Relaxed structures from a DFT study of the reaction SiHCl3(g) → SiHCl2* + Cl* (dissociative adsorption; SiHCl2 goes to the C atom and Cl to the Si atom) at an atom of a step's edge and a top atom bonded to it (bare Si and bare C) on otherwise H-covered 4H-SiC(000-1) with bilayer steps

They can include metastable forms and reference structures, such as a clean host or a free molecule. Learned potentials proposed many of the starting structures, and made any amorphous part.

A slab (C80Cl3H71Si81), relaxed in r2SCAN+rVV10 with the first 96 atoms held:
235
Lattice="12.2996 0 0 0 21.3035 0 0 0 25" pbc="T T F"
H 0 0 6
H 3.075 0 6
H 6.15 0 6
H 9.225 0 6
H 1.537 2.663 6
H 4.612 2.663 6
H 7.687 2.663 6
H 10.762 2.663 6
H 0 5.326 6
H 3.075 5.326 6
H 6.15 5.326 6
H 9.225 5.326 6
H 1.537 7.989 6
H 4.612 7.989 6
H 7.687 7.989 6
H 10.762 7.989 6
H 0 10.652 6
H 3.075 10.652 6
H 6.15 10.652 6
H 9.225 10.652 6
H 1.537 13.315 6
H 4.612 13.315 6
H 7.687 13.315 6
H 10.762 13.315 6
H 0 15.978 6
H 3.075 15.978 6
H 6.15 15.978 6
H 9.225 15.978 6
H 1.537 18.641 6
H 4.612 18.641 6
H 7.687 18.641 6
H 10.762 18.641 6
Si 0 0 7.49
Si 3.075 0 7.49
Si 6.15 0 7.49
Si 9.225 0 7.49
Si 1.537 2.663 7.49
Si 4.612 2.663 7.49
Si 7.687 2.663 7.49
Si 10.762 2.663 7.49
Si 0 5.326 7.49
Si 3.075 5.326 7.49
Si 6.15 5.326 7.49
Si 9.225 5.326 7.49
Si 1.537 7.989 7.49
Si 4.612 7.989 7.49
Si 7.687 7.989 7.49
Si 10.762 7.989 7.49
Si 0 10.652 7.49
Si 3.075 10.652 7.49
Si 6.15 10.652 7.49
Si 9.225 10.652 7.49
Si 1.537 13.315 7.49
Si 4.612 13.315 7.49
Si 7.687 13.315 7.49
Si 10.762 13.315 7.49
Si 0 15.978 7.49
Si 3.075 15.978 7.49
Si 6.15 15.978 7.49
Si 9.225 15.978 7.49
Si 1.537 18.641 7.49
Si 4.612 18.641 7.49
Si 7.687 18.641 7.49
Si 10.762 18.641 7.49
C 0 1.775 8.117
C 3.075 1.775 8.117
C 6.15 1.775 8.117
C 9.225 1.775 8.117
C 1.537 4.438 8.117
C 4.612 4.438 8.117
C 7.687 4.438 8.117
C 10.762 4.438 8.117
C 0 7.101 8.117
C 3.075 7.101 8.117
C 6.15 7.101 8.117
C 9.225 7.101 8.117
C 1.537 9.764 8.117
C 4.612 9.764 8.117
C 7.687 9.764 8.117
C 10.762 9.764 8.117
C 0 12.427 8.117
C 3.075 12.427 8.117
C 6.15 12.427 8.117
C 9.225 12.427 8.117
C 1.537 15.09 8.117
C 4.612 15.09 8.117
C 7.687 15.09 8.117
C 10.762 15.09 8.117
C 0 17.753 8.117
C 3.075 17.753 8.117
C 6.15 17.753 8.117
C 9.225 17.753 8.117
C 1.537 20.416 8.117
C 4.612 20.416 8.117
C 7.687 20.416 8.117
C 10.762 20.416 8.117
Si 0 1.778 10.002
Si 3.075 1.779 10.003
Si 6.15 1.778 10.002
Si 9.225 1.777 10.002
Si 1.537 4.441 9.999
Si 4.611 4.44 9.999
Si 7.689 4.436 9.999
Si 10.763 4.44 9.998
Si 0.002 7.103 10.001
Si 3.069 7.111 9.998
Si 6.151 7.096 9.998
Si 9.229 7.101 9.996
Si 1.538 9.759 10
Si 4.586 9.772 10.004
Si 7.707 9.764 9.991
Si 10.769 9.761 9.999
Si 0.004 12.421 9.999
Si 3.078 12.422 10.003
Si 6.138 12.423 10.001
Si 9.228 12.424 9.997
Si 1.539 15.088 10.009
Si 4.612 15.088 10.009
Si 7.686 15.088 10.008
Si 10.764 15.088 10.008
Si 0.001 17.746 10.015
Si 3.075 17.745 10.015
Si 6.15 17.746 10.015
Si 9.225 17.746 10.014
Si 1.538 20.422 9.986
Si 4.613 20.422 9.986
Si 7.687 20.422 9.986
Si 10.762 20.422 9.986
C 1.538 0.889 10.591
C 4.613 0.889 10.591
C 7.687 0.889 10.591
C 10.763 0.889 10.591
C 0 3.554 10.591
C 3.075 3.555 10.592
C 6.149 3.555 10.593
C 9.226 3.553 10.591
C 1.538 6.214 10.583
C 4.611 6.22 10.581
C 7.69 6.216 10.58
C 10.762 6.214 10.583
C -0.001 8.872 10.632
C 3.063 8.87 10.624
C 6.158 8.87 10.625
C 9.229 8.872 10.631
C 1.538 11.532 10.63
C 4.609 11.543 10.643
C 7.688 11.533 10.629
C 10.763 11.531 10.63
C 0 14.193 10.628
C 3.075 14.195 10.63
C 6.151 14.195 10.629
C 9.225 14.194 10.629
C 0 19.537 10.568
C 3.075 19.536 10.568
C 6.15 19.536 10.568
C 9.225 19.537 10.568
C 1.537 16.866 10.664
C 4.613 16.866 10.664
C 7.688 16.866 10.664
C 10.763 16.866 10.664
H 1.538 0.883 11.692
H 4.613 0.884 11.693
H 7.687 0.885 11.693
H 10.762 0.883 11.692
H 0 3.558 11.693
H 3.076 3.558 11.693
H 6.15 3.551 11.694
H 9.225 3.555 11.692
H 1.542 6.203 11.683
H 4.585 6.206 11.68
H 7.715 6.2 11.678
H 10.762 6.198 11.683
H 0 19.583 11.662
H 3.076 19.583 11.661
H 6.15 19.583 11.662
H 9.225 19.583 11.662
Si 6.088 9.183 12.43
Si 0.01 8.863 12.514
Si 3.111 8.886 12.528
Si 9.23 8.864 12.506
Si 1.541 11.507 12.522
Si 7.695 11.544 12.514
Si 10.77 11.512 12.52
Si 0.003 14.168 12.517
Si 3.078 14.163 12.518
Si 6.148 14.169 12.517
Si 9.227 14.176 12.516
Si 4.608 11.479 12.575
Si 1.539 16.837 12.566
Si 4.613 16.838 12.565
Si 7.688 16.84 12.565
Si 10.764 16.841 12.565
H 3.079 7.468 13.011
H 9.212 7.465 13.039
H 12.295 7.459 13.033
C 1.543 9.73 13.118
C 7.687 9.727 13.122
C 10.762 9.729 13.12
C 0.002 12.393 13.116
C 3.071 12.392 13.126
C 6.155 12.396 13.122
C 9.234 12.395 13.12
C 1.54 15.044 13.115
C 4.613 15.046 13.116
C 7.688 15.046 13.115
C 10.765 15.047 13.115
C 4.603 9.723 13.155
H 6.192 6.938 13.261
C 0.002 17.596 13.314
C 3.076 17.596 13.314
C 6.15 17.597 13.314
C 9.226 17.597 13.314
H 0.004 18.686 13.302
H 3.075 18.686 13.301
H 6.149 18.687 13.303
H 9.226 18.688 13.302
Cl 7.806 4.774 14.248
H 1.557 9.736 14.217
H 10.763 9.732 14.22
H 7.627 9.756 14.217
H 0.003 12.399 14.217
H 3.058 12.393 14.226
H 6.171 12.403 14.222
H 9.228 12.403 14.22
H 1.539 15.032 14.216
H 4.613 15.033 14.217
H 7.688 15.035 14.215
H 10.764 15.036 14.216
Cl 4.505 4.883 14.353
Si 6.195 6.002 14.406
H 0.001 17.296 14.371
H 3.075 17.295 14.371
H 6.15 17.296 14.371
H 9.226 17.297 14.37
Cl 6.297 7.069 16.119

A slab (C80Cl3H71Si81), relaxed in r2SCAN+rVV10 with the first 96 atoms held:
235
Lattice="12.2996 0 0 0 21.3035 0 0 0 25" pbc="T T F"
H 0 0 6
H 3.075 0 6
H 6.15 0 6
H 9.225 0 6
H 1.537 2.663 6
H 4.612 2.663 6
H 7.687 2.663 6
H 10.762 2.663 6
H 0 5.326 6
H 3.075 5.326 6
H 6.15 5.326 6
H 9.225 5.326 6
H 1.537 7.989 6
H 4.612 7.989 6
H 7.687 7.989 6
H 10.762 7.989 6
H 0 10.652 6
H 3.075 10.652 6
H 6.15 10.652 6
H 9.225 10.652 6
H 1.537 13.315 6
H 4.612 13.315 6
H 7.687 13.315 6
H 10.762 13.315 6
H 0 15.978 6
H 3.075 15.978 6
H 6.15 15.978 6
H 9.225 15.978 6
H 1.537 18.641 6
H 4.612 18.641 6
H 7.687 18.641 6
H 10.762 18.641 6
Si 0 0 7.49
Si 3.075 0 7.49
Si 6.15 0 7.49
Si 9.225 0 7.49
Si 1.537 2.663 7.49
Si 4.612 2.663 7.49
Si 7.687 2.663 7.49
Si 10.762 2.663 7.49
Si 0 5.326 7.49
Si 3.075 5.326 7.49
Si 6.15 5.326 7.49
Si 9.225 5.326 7.49
Si 1.537 7.989 7.49
Si 4.612 7.989 7.49
Si 7.687 7.989 7.49
Si 10.762 7.989 7.49
Si 0 10.652 7.49
Si 3.075 10.652 7.49
Si 6.15 10.652 7.49
Si 9.225 10.652 7.49
Si 1.537 13.315 7.49
Si 4.612 13.315 7.49
Si 7.687 13.315 7.49
Si 10.762 13.315 7.49
Si 0 15.978 7.49
Si 3.075 15.978 7.49
Si 6.15 15.978 7.49
Si 9.225 15.978 7.49
Si 1.537 18.641 7.49
Si 4.612 18.641 7.49
Si 7.687 18.641 7.49
Si 10.762 18.641 7.49
C 0 1.775 8.117
C 3.075 1.775 8.117
C 6.15 1.775 8.117
C 9.225 1.775 8.117
C 1.537 4.438 8.117
C 4.612 4.438 8.117
C 7.687 4.438 8.117
C 10.762 4.438 8.117
C 0 7.101 8.117
C 3.075 7.101 8.117
C 6.15 7.101 8.117
C 9.225 7.101 8.117
C 1.537 9.764 8.117
C 4.612 9.764 8.117
C 7.687 9.764 8.117
C 10.762 9.764 8.117
C 0 12.427 8.117
C 3.075 12.427 8.117
C 6.15 12.427 8.117
C 9.225 12.427 8.117
C 1.537 15.09 8.117
C 4.612 15.09 8.117
C 7.687 15.09 8.117
C 10.762 15.09 8.117
C 0 17.753 8.117
C 3.075 17.753 8.117
C 6.15 17.753 8.117
C 9.225 17.753 8.117
C 1.537 20.416 8.117
C 4.612 20.416 8.117
C 7.687 20.416 8.117
C 10.762 20.416 8.117
Si 0 1.778 10.002
Si 3.075 1.779 10.002
Si 6.149 1.778 10.002
Si 9.225 1.778 10.002
Si 1.537 4.442 9.999
Si 4.611 4.441 9.999
Si 7.688 4.437 9.999
Si 10.763 4.44 9.998
Si 0.002 7.104 10
Si 3.07 7.11 10
Si 6.15 7.094 9.999
Si 9.228 7.1 9.998
Si 1.538 9.76 10
Si 4.587 9.772 10.003
Si 7.707 9.763 9.991
Si 10.77 9.761 9.999
Si 0.004 12.421 9.999
Si 3.078 12.422 10.003
Si 6.139 12.423 10
Si 9.229 12.424 9.997
Si 1.538 15.088 10.009
Si 4.611 15.088 10.009
Si 7.686 15.088 10.008
Si 10.764 15.088 10.008
Si 0.001 17.746 10.015
Si 3.075 17.746 10.015
Si 6.15 17.746 10.015
Si 9.225 17.746 10.014
Si 1.538 20.422 9.986
Si 4.612 20.421 9.986
Si 7.687 20.421 9.986
Si 10.762 20.421 9.986
C 1.538 0.889 10.591
C 4.612 0.889 10.591
C 7.687 0.889 10.591
C 10.762 0.888 10.591
C 0 3.554 10.591
C 3.075 3.555 10.592
C 6.149 3.555 10.592
C 9.225 3.554 10.592
C 1.537 6.215 10.583
C 4.611 6.22 10.583
C 7.688 6.216 10.585
C 10.763 6.215 10.582
C 0 8.872 10.632
C 3.065 8.873 10.622
C 6.159 8.869 10.627
C 9.229 8.871 10.629
C 1.537 11.532 10.63
C 4.609 11.542 10.643
C 7.688 11.534 10.627
C 10.763 11.532 10.63
C 0 14.194 10.629
C 3.075 14.195 10.63
C 6.15 14.195 10.629
C 9.225 14.194 10.629
C 0 19.536 10.567
C 3.075 19.536 10.567
C 6.15 19.536 10.567
C 9.225 19.536 10.567
C 1.537 16.866 10.664
C 4.613 16.866 10.664
C 7.688 16.866 10.664
C 10.762 16.866 10.664
H 1.538 0.883 11.692
H 4.612 0.883 11.692
H 7.687 0.883 11.692
H 10.762 0.883 11.692
H 0 3.558 11.693
H 3.074 3.559 11.693
H 6.149 3.556 11.693
H 9.226 3.557 11.693
H 1.54 6.204 11.682
H 4.598 6.207 11.683
H 7.697 6.2 11.686
H 10.764 6.199 11.682
H 0 19.583 11.661
H 3.075 19.583 11.661
H 6.15 19.583 11.661
H 9.225 19.583 11.661
Si 6.088 9.173 12.433
Si 0.011 8.864 12.515
Si 3.109 8.885 12.524
Si 9.233 8.861 12.505
Si 1.541 11.508 12.523
Si 7.695 11.544 12.511
Si 10.77 11.512 12.519
Si 0.003 14.169 12.517
Si 3.077 14.164 12.519
Si 6.147 14.169 12.517
Si 9.227 14.176 12.516
Si 4.605 11.478 12.573
Si 1.539 16.838 12.565
Si 4.613 16.838 12.565
Si 7.687 16.84 12.565
Si 10.763 16.841 12.565
H 3.074 7.462 12.986
H 9.22 7.463 13.036
H 12.296 7.46 13.035
C 1.544 9.731 13.118
C 7.689 9.728 13.117
C 10.762 9.73 13.12
C 0.002 12.394 13.117
C 3.07 12.393 13.126
C 6.154 12.395 13.121
C 9.233 12.395 13.119
C 1.54 15.045 13.115
C 4.613 15.046 13.116
C 7.687 15.046 13.114
C 10.764 15.047 13.115
C 4.603 9.722 13.161
C 0.002 17.596 13.314
C 3.076 17.596 13.314
C 6.15 17.596 13.314
C 9.225 17.597 13.314
H 0.003 18.687 13.302
H 3.076 18.687 13.302
H 6.15 18.687 13.302
H 9.225 18.688 13.302
Cl 6.032 6.681 14.117
H 1.559 9.737 14.217
H 10.763 9.732 14.219
H 7.649 9.768 14.212
H 0.003 12.4 14.217
H 3.058 12.394 14.227
H 6.171 12.403 14.222
H 9.227 12.403 14.219
H 1.539 15.033 14.216
H 4.613 15.033 14.216
H 7.687 15.035 14.215
H 10.764 15.036 14.216
H 0.001 17.296 14.371
H 3.076 17.296 14.371
H 6.15 17.296 14.37
H 9.225 17.296 14.37
H 5.965 9.137 15.705
Si 5.456 7.771 15.773
Cl 3.451 7.692 16.026
Cl 6.324 6.824 17.362
